Relaxed structures: P63/mcm Nb5N6(10-10) on Fm-3m SrSe(100)

2 cells of Nb5N6(10-10) on 5 of SrSe(100), with [1-210] along [01-3]; the film is strained by −4.8% and −5.0% in the plane and +4.0% along its normal. The learned potential PET-MAD placed the film on the substrate, for up to three pairs of terminations. DFT then relaxed up to 6 Å on each side of the interface, with the rest of the substrate held and the rest of the film rigid, and the same atoms of each slab alone.

The strained slab of P63/mcm Nb5N6(10-10) alone (72 N and 60 Nb atoms), relaxed in r2SCAN+rVV10:
132
Lattice="4.4203 8.8405 0 -8.8405 4.4203 0 0 0 28" pbc="T T F"
N -0.711 4.343 6.968
N -3.112 5.543 6.968
N 1.499 8.763 6.968
N -0.901 9.963 6.968
Nb -3.49 1.785 7.06
Nb -1.28 6.205 7.06
Nb 0.577 4.284 8.432
Nb -3.932 6.539 8.431
Nb 2.787 8.704 8.432
Nb -1.722 10.959 8.431
N -1.928 1.995 8.54
N -4.261 3.16 8.539
Nb -2.341 4.083 8.464
N 0.282 6.415 8.54
N -2.05 7.581 8.539
Nb -0.131 8.504 8.464
N 0.908 2.365 8.594
N -5.666 5.652 8.593
N 3.118 6.786 8.594
N -3.456 10.072 8.593
Nb -7.513 4.792 8.667
Nb -5.303 9.212 8.667
N -0.834 4.216 10.046
N -3.139 5.369 10.046
N 1.376 8.637 10.046
N -0.929 9.79 10.046
N -0.212 0.152 10.142
Nb -3.464 1.838 10.12
Nb -0.538 2.158 10.104
N -6.764 3.428 10.141
Nb -4.963 4.371 10.101
N 1.998 4.572 10.142
Nb -1.254 6.258 10.12
Nb 1.672 6.578 10.104
N -4.554 7.848 10.141
Nb -2.753 8.791 10.101
Nb -6.422 6.972 10.189
Nb -4.212 11.392 10.189
N -1.952 1.998 11.664
N 0.877 2.379 11.674
N -4.244 3.143 11.663
Nb -2.33 4.107 11.655
Nb -7.559 4.698 11.687
N -5.637 5.637 11.674
N 0.258 6.419 11.664
N 3.087 6.799 11.674
N -2.033 7.563 11.663
Nb -0.12 8.528 11.655
Nb -5.349 9.118 11.687
N -3.427 10.057 11.674
N -0.207 0.159 13.237
Nb -3.461 1.841 13.176
Nb -0.528 2.185 13.194
N -6.758 3.437 13.248
N -0.849 4.212 13.241
Nb -4.948 4.396 13.188
N 2.003 4.579 13.237
N -3.139 5.359 13.24
Nb -1.251 6.261 13.176
Nb 1.682 6.605 13.194
Nb -6.436 6.954 13.178
N -4.548 7.857 13.248
N 1.361 8.632 13.241
Nb -2.738 8.816 13.188
N -0.928 9.779 13.24
Nb -4.226 11.374 13.178
N -1.953 2.003 14.76
N 0.898 2.37 14.764
N -4.245 3.149 14.758
Nb -2.357 4.051 14.823
Nb 0.578 4.395 14.804
Nb -7.541 4.743 14.828
N -5.652 5.645 14.756
N 0.257 6.423 14.76
Nb -3.842 6.604 14.813
N 3.108 6.79 14.764
N -2.034 7.57 14.758
Nb -0.147 8.471 14.823
Nb 2.788 8.815 14.804
Nb -5.331 9.164 14.828
N -3.442 10.065 14.756
Nb -1.631 11.025 14.813
N -0.2 0.163 16.336
Nb -3.446 1.874 16.295
N -6.764 3.447 16.336
N -0.828 4.202 16.336
N 2.01 4.584 16.336
N -3.154 5.36 16.338
Nb -1.236 6.295 16.295
Nb -6.456 6.903 16.339
N -4.554 7.867 16.336
N 1.383 8.622 16.336
N -0.944 9.78 16.338
Nb -4.246 11.323 16.339
Nb -2.366 4.03 17.833
Nb -0.156 8.45 17.833
N -1.993 1.992 17.905
N -4.22 3.111 17.899
Nb 0.594 4.417 17.872
Nb -7.541 4.736 17.883
N 0.217 6.412 17.905
Nb -3.831 6.629 17.87
N -2.01 7.531 17.899
Nb 2.804 8.837 17.872
Nb -5.331 9.156 17.883
Nb -1.621 11.049 17.87
N 0.879 2.37 17.977
N -5.644 5.633 17.978
N 3.089 6.79 17.977
N -3.434 10.054 17.978
Nb -3.509 1.754 19.358
N -0.831 4.222 19.41
N -3.137 5.373 19.407
Nb -1.299 6.175 19.358
N 1.379 8.642 19.41
N -0.927 9.793 19.407
N -0.217 0.166 19.494
Nb -0.5 2.289 19.503
N -6.75 3.43 19.489
Nb -4.882 4.478 19.498
N 1.993 4.587 19.494
Nb 1.711 6.709 19.503
Nb -6.437 6.942 19.521
N -4.54 7.85 19.489
Nb -2.672 8.899 19.498
Nb -4.227 11.363 19.521
Nb -7.485 4.85 20.944
Nb -5.275 9.27 20.944
N 0.765 2.263 21.005
N -5.659 5.471 21.003
N 2.975 6.683 21.005
N -3.449 9.891 21.003
